Relaxed structures: NiAl(110) on N-ended Ta2N(−12−11) (ε-Fe2N structure)

The metal film is strained to fit the substrate, and the learned potential PET-MAD placed it. DFT then relaxed the substrate's upper half and the film's two nearest planes, with the rest of the film rigid.

The substrate's slab alone (24 N and 48 Ta atoms), relaxed in r2SCAN+rVV10:
72
Lattice="7.2167 0 0 2.8489 14.1494 0 0 0 26.5892" pbc="T T F"
N 7.007 1.796 5.5
N 3.145 6.513 5.501
N 8.431 8.871 5.5
N 4.569 13.588 5.501
Ta 7.266 3.865 5.649
Ta 5.224 6.359 5.649
Ta 8.691 10.94 5.649
Ta 6.649 13.434 5.649
Ta 1.958 1.602 5.676
Ta 3.382 8.676 5.676
Ta 4.875 1.981 5.88
Ta 2.906 4.387 5.88
Ta 6.299 9.056 5.88
Ta 4.33 11.462 5.88
Ta 8.278 6.776 5.95
Ta 9.702 13.851 5.95
N 6.759 5.533 6.813
N 8.183 12.608 6.813
Ta 7.16 1.908 7.843
Ta 5.253 4.3 7.81
Ta 3.284 6.641 7.844
Ta 8.584 8.983 7.843
Ta 6.677 11.374 7.81
Ta 4.708 13.716 7.844
N 5.013 2.166 7.97
N 3.113 4.486 7.971
N 6.437 9.24 7.97
N 4.537 11.561 7.971
Ta 4.836 0.018 8.198
Ta 2.894 2.368 8.208
Ta 0.973 4.736 8.197
Ta 6.26 7.093 8.198
Ta 4.318 9.442 8.208
Ta 2.398 11.811 8.197
N 1.424 1.166 9.18
N 2.849 8.241 9.18
Ta 5.22 2.312 10.129
Ta 3.297 4.66 10.129
Ta 6.644 9.386 10.129
Ta 4.721 11.734 10.129
Ta 8.61 7.049 10.199
Ta 10.035 14.123 10.199
N 5.065 0.176 10.375
N 1.173 4.93 10.375
N 6.489 7.251 10.375
N 2.597 12.005 10.375
Ta 2.927 0.447 10.511
Ta 1.016 2.781 10.511
Ta 6.257 5.122 10.54
Ta 4.351 7.522 10.511
Ta 2.441 9.855 10.511
Ta 7.681 12.197 10.54
N 4.735 3.876 11.488
N 6.159 10.951 11.488
Ta 3.233 2.647 12.396
Ta 4.658 9.722 12.396
Ta 5.227 0.345 12.538
Ta 1.371 5.056 12.538
Ta 6.652 7.42 12.538
Ta 2.795 12.131 12.538
Ta 6.292 3.037 12.612
Ta 4.219 5.569 12.612
Ta 7.717 10.111 12.612
Ta 5.644 12.644 12.612
N 3.087 0.566 12.834
Ta 0.91 0.745 12.796
N 1.164 2.914 12.834
N 4.511 7.641 12.834
Ta 2.334 7.819 12.796
N 2.589 9.989 12.834
N 8.124 6.651 13.644
N 9.549 13.726 13.644

The strained film alone (32 Al and 32 Ni atoms), relaxed in r2SCAN+rVV10:
64
Lattice="7.2167 0 0 2.8489 14.1494 0 0 0 26.5892" pbc="T T F"
Al 6.434 1.199 15.749
Al 4.083 2.967 15.749
Al 1.733 4.736 15.749
Al 6.6 6.505 15.749
Al 4.25 8.273 15.749
Al 9.116 10.042 15.749
Al 6.766 11.811 15.749
Al 4.416 13.579 15.749
Ni 4 0.314 15.875
Ni 1.65 2.083 15.875
Ni 6.517 3.852 15.875
Ni 4.167 5.62 15.875
Ni 1.817 7.389 15.875
Ni 6.683 9.158 15.875
Ni 4.333 10.926 15.875
Ni 9.2 12.695 15.875
Al 2.825 1.198 17.74
Al 7.691 2.966 17.74
Al 5.341 4.735 17.74
Al 2.991 6.504 17.74
Al 7.858 8.272 17.74
Al 5.508 10.041 17.74
Al 3.157 11.81 17.74
Al 8.024 13.579 17.74
Ni 0.392 0.313 17.764
Ni 5.258 2.082 17.764
Ni 2.908 3.85 17.764
Ni 7.775 5.619 17.764
Ni 5.424 7.388 17.764
Ni 3.074 9.156 17.764
Ni 7.941 10.925 17.764
Ni 5.591 12.694 17.764
Ni 4.001 0.314 19.703
Al 6.434 1.198 19.703
Ni 1.651 2.083 19.703
Al 4.084 2.967 19.703
Ni 6.517 3.851 19.703
Al 1.734 4.736 19.703
Ni 4.167 5.62 19.703
Al 6.6 6.504 19.703
Ni 1.817 7.389 19.703
Al 4.25 8.273 19.703
Ni 6.683 9.157 19.703
Al 9.117 10.042 19.703
Ni 4.333 10.926 19.703
Al 6.767 11.81 19.703
Ni 9.2 12.695 19.703
Al 4.416 13.579 19.703
Ni 0.392 0.314 21.723
Al 2.826 1.198 21.723
Ni 5.259 2.083 21.723
Al 7.692 2.967 21.723
Ni 2.909 3.851 21.723
Al 5.342 4.736 21.723
Ni 7.775 5.62 21.723
Al 2.992 6.504 21.723
Ni 5.425 7.389 21.723
Al 7.859 8.273 21.723
Ni 3.075 9.157 21.723
Al 5.508 10.042 21.723
Ni 7.942 10.926 21.723
Al 3.158 11.81 21.723
Ni 5.591 12.695 21.723
Al 8.025 13.579 21.723
